Relaxed structures from a DFT study of these cases:
- methoxo(methyl)bis(methylcyclopentadienyl)hafnium adsorbed on a full inhibitor layer of butylphosphonic acid (bound by BuPO3H2 → PC4H10O3* + ½ H2; 5.4 per nm²) on bare Cu(111)
- the reaction Hf(MeCp)2Me(OMe) → Hf(MeCp)2(OMe)* + Me* (Hf(MeCp)2Me(OMe) = methoxo(methyl)bis(methylcyclopentadienyl)hafnium) at a full inhibitor layer of butylphosphonic acid (bound by BuPO3H2 → PC4H10O3* + ½ H2; 5.4 per nm²) on bare Cu(111)
- the reaction [C4H9O3P]H* + Hf(MeCp)2Me(OMe) → [C4H9O3P]Hf(MeCp)2(OMe)* + CH4 (Hf(MeCp)2Me(OMe) = methoxo(methyl)bis(methylcyclopentadienyl)hafnium) at a full inhibitor layer of butylphosphonic acid (bound by BuPO3H2 → PC4H10O3* + ½ H2; 5.4 per nm²) on bare Cu(111)
- methoxo(methyl)bis(methylcyclopentadienyl)hafnium adsorbed on a full inhibitor layer of butylphosphonic acid (bound by BuPO3H2 → PC4H10O3* + ½ H2; 5.4 per nm²), less one molecule per cell, on bare Cu(111)
- the reaction [C4H9O3P]H* + Hf(MeCp)2Me(OMe) → [C4H9O3P]Hf(MeCp)2(OMe)* + CH4 (Hf(MeCp)2Me(OMe) = methoxo(methyl)bis(methylcyclopentadienyl)hafnium) at a full inhibitor layer of butylphosphonic acid (bound by BuPO3H2 → PC4H10O3* + ½ H2; 5.4 per nm²), less one molecule per cell, on bare Cu(111)

They can include metastable forms and reference structures, such as a clean host or a free molecule. Learned potentials proposed many of the starting structures, and made any amorphous part.

A slab (C41Cu108H86HfO22P7), relaxed in r2SCAN+rVV10 with the first 54 atoms held:
265
Lattice="13.0813 0 0 -6.5407 11.3288 0 0 0 35" pbc="T T F"
Cu 2.907 0 6
Cu 7.267 0 6
Cu 11.628 0 6
Cu 0.727 1.259 6
Cu 5.087 1.259 6
Cu 9.448 1.259 6
Cu -1.454 2.518 6
Cu 2.907 2.518 6
Cu 7.267 2.518 6
Cu 0.727 3.776 6
Cu 5.087 3.776 6
Cu 9.448 3.776 6
Cu -1.454 5.035 6
Cu 2.907 5.035 6
Cu 7.267 5.035 6
Cu -3.634 6.294 6
Cu 0.727 6.294 6
Cu 5.087 6.294 6
Cu -1.454 7.553 6
Cu 2.907 7.553 6
Cu 7.267 7.553 6
Cu -3.634 8.811 6
Cu 0.727 8.811 6
Cu 5.087 8.811 6
Cu -5.814 10.07 6
Cu -1.453 10.07 6
Cu 2.907 10.07 6
Cu 1.454 0 8.055
Cu 5.814 0 8.055
Cu 10.174 0 8.055
Cu -0.727 1.259 8.055
Cu 3.634 1.259 8.055
Cu 7.994 1.259 8.055
Cu 1.454 2.518 8.055
Cu 5.814 2.518 8.055
Cu 10.174 2.518 8.055
Cu -0.727 3.776 8.055
Cu 3.634 3.776 8.055
Cu 7.994 3.776 8.055
Cu -2.907 5.035 8.055
Cu 1.454 5.035 8.055
Cu 5.814 5.035 8.055
Cu -0.727 6.294 8.055
Cu 3.634 6.294 8.055
Cu 7.994 6.294 8.055
Cu -2.907 7.553 8.055
Cu 1.454 7.553 8.055
Cu 5.814 7.553 8.055
Cu -5.087 8.811 8.055
Cu -0.727 8.811 8.055
Cu 3.634 8.811 8.055
Cu -2.907 10.07 8.055
Cu 1.454 10.07 8.055
Cu 5.814 10.07 8.055
Cu 2.176 1.24 10.125
Cu 6.517 1.247 10.11
Cu 10.9 1.247 10.084
Cu 0.006 2.522 10.105
Cu 4.348 2.505 10.08
Cu 8.707 2.51 10.136
Cu 2.175 3.738 10.148
Cu 6.544 3.77 10.068
Cu 10.883 3.767 10.101
Cu 4.343 5.033 10.094
Cu 8.721 5.011 10.077
Cu -2.172 6.277 10.115
Cu 2.153 6.283 10.129
Cu 6.507 6.284 10.084
Cu 4.35 7.541 10.105
Cu 8.707 7.537 10.078
Cu -2.171 8.758 10.077
Cu 2.186 8.814 10.099
Cu 6.512 8.806 10.13
Cu -4.374 10.05 10.087
Cu -0.005 10.043 10.086
Cu 4.347 10.077 10.126
Cu -2.193 11.306 10.078
Cu 2.156 11.319 10.09
Cu 6.537 11.307 10.094
Cu 0.047 5.008 10.188
Cu -0.007 7.486 10.173
Cu 5.09 3.801 12.037
Cu 7.25 5.019 12.039
Cu -1.431 10.01 12.034
Cu 5.031 1.216 12.101
Cu 0.732 1.253 12.096
Cu 9.443 1.273 12.083
Cu -1.449 2.545 12.08
Cu 7.234 2.508 12.135
Cu -1.412 5.002 12.113
Cu 2.897 5.017 12.107
Cu -3.589 6.275 12.065
Cu 2.853 7.544 12.106
Cu 7.243 7.548 12.089
Cu -3.644 8.752 12.06
Cu 0.725 8.757 12.102
Cu 2.847 10.053 12.146
Cu -3.68 11.309 12.106
Cu 0.646 11.302 12.112
Cu 5.098 11.324 12.113
Cu 2.92 2.5 12.198
Cu 9.476 3.758 12.195
Cu 5.043 6.287 12.154
Cu 5.042 8.815 12.151
Cu 7.28 10.011 12.16
Cu 0.762 3.718 12.327
Cu -1.411 7.472 12.257
Cu 0.785 6.235 12.534
O 7.983 6.077 13.646
O -2.739 9.96 13.631
O 9.559 0.123 13.782
O 12.53 0.827 13.789
O 4.087 1.753 13.925
O 6.096 3.309 13.861
O 4.379 8.74 14.068
O 7.043 0.152 14.158
O 9.166 3.957 14.236
O 4.962 6.254 14.194
O -5.668 10.107 14.221
O -1.838 7.712 14.343
H -1.334 4.739 14.407
O 1.236 3.334 14.492
O 1.245 5.853 14.581
P 4.883 2.823 14.675
H 4.335 4.947 14.711
P 0.309 0.073 14.814
P 8.427 0.378 14.777
H 8.778 2.64 14.813
P 8.608 5.273 14.798
H 6.852 8.816 14.794
P -2.17 9.137 14.8
H -0.386 10.503 14.815
H -2.747 6.718 14.922
P 5 7.619 14.885
H 1.395 2.002 14.98
H 11.088 2.629 15.049
O 3.962 4.054 14.997
O 6.494 7.971 15.232
O 1.449 1.005 15.32
P 0.83 4.581 15.305
O 8.519 1.815 15.367
C -0.96 4.497 15.412
O -0.904 9.83 15.385
O -3.387 6.143 15.484
H -4.228 8.592 15.814
H 1.862 9.608 15.81
C -1.493 3.134 15.878
H 6.524 5.327 15.896
H 5.184 10.192 15.961
H -0.648 2.491 16.119
H 7.366 3.814 16.096
H -1.309 5.303 16.053
H 6.44 1.886 16.186
C 7.491 4.893 16.152
C -3.337 9.127 16.151
C 2.108 10.612 16.171
C 5.424 2.263 16.293
H -0.181 7.158 16.323
H -3.623 10.174 16.295
C 5.885 10.973 16.264
H 3.368 6.746 16.367
H 3.184 10.614 16.36
H 11.828 0.523 16.505
C 4.176 7.475 16.481
H 4.772 0.255 16.696
H 9.738 3.756 16.698
H 1.492 7.426 16.745
H 3.718 8.446 16.688
O 1.316 4.514 16.82
H 3.513 1.447 16.92
H 5.487 3.188 16.873
C 4.581 1.261 17.074
H 9.835 1.276 17.08
C 10.638 3.27 17.061
C 0.472 7.544 17.103
H 0.263 8.609 17.189
H -2.572 7.458 17.258
H 7.177 9.571 17.252
C -2.79 8.51 17.435
H 0.319 10.604 17.389
H 5.425 6.053 17.501
H 6.043 7.693 17.505
C 6.738 10.546 17.462
C 1.353 10.95 17.459
H 7.848 0.704 17.597
H -0.02 2.031 17.648
C 7.956 5.285 17.564
H 9.043 5.349 17.605
C 5.132 7.101 17.608
H -5.511 11.242 17.581
H -1.842 8.984 17.702
C 10.24 1.996 17.777
H -2.004 3.956 17.787
H 7.599 6.285 17.809
H -1.665 5.802 18.083
H 7.665 3.27 18.236
H 11.076 1.537 18.287
H -4.704 8.151 18.328
C 0.25 6.875 18.411
H 2.217 9.262 18.446
H 2.449 1.671 18.497
H 9.474 2.191 18.532
C 4.971 1.356 18.552
H 6.06 1.453 18.611
C 0.319 2.242 18.643
C 7.491 4.283 18.616
C -3.765 8.65 18.592
C -0.853 6.046 18.746
H -4.014 9.705 18.709
H 5.209 9.668 18.668
C 2.061 10.324 18.655
C 5.92 10.49 18.749
H 3.06 10.766 18.729
H 11.855 0.064 18.819
H 6.406 4.357 18.763
Hf 1.125 4.523 18.891
H 4.572 2.292 18.962
C 4.565 7.296 18.999
H -1.598 10.573 18.969
C 1.64 2.045 19.098
H 3.752 6.588 19.129
H 4.135 8.296 19.093
H 3.464 0.063 19.448
C 4.548 0.167 19.395
C 1.043 6.981 19.572
H 1.977 7.514 19.649
C -0.434 2.777 19.707
H -1.482 3.017 19.697
O 2.922 4.768 19.658
H 9.293 4.301 19.804
H 6.537 7.654 19.814
C 8.218 4.453 19.942
H -3.15 7.008 19.865
C -3.247 8.093 19.908
H 0.379 9.947 19.969
C 6.714 10.376 20.043
C 1.328 10.484 19.976
C -0.754 5.683 20.106
H 5.924 6.036 20.114
C 5.638 7.086 20.058
H 7.335 9.483 20.075
H 7.657 0.209 20.183
H -2.26 8.497 20.15
H -5.715 11.241 20.17
H 8.082 5.457 20.35
H 4.925 0.244 20.416
C 1.694 2.38 20.472
C 0.434 6.24 20.614
H 7.871 3.735 20.69
H -1.463 5.091 20.661
H -3.92 8.334 20.735
C 0.432 2.884 20.827
H 1.922 10.094 20.806
C 3.339 5.13 20.946
H 6.04 10.339 20.902
H 3.776 2.492 21.009
H 4.376 4.825 21.108
H 3.279 6.214 21.098
H 5.312 7.396 21.053
C 2.826 2.136 21.407
H 2.928 1.061 21.574
H 0.808 6.129 21.62
H 2.722 4.659 21.718
H 0.159 3.252 21.807
H 2.653 2.603 22.376
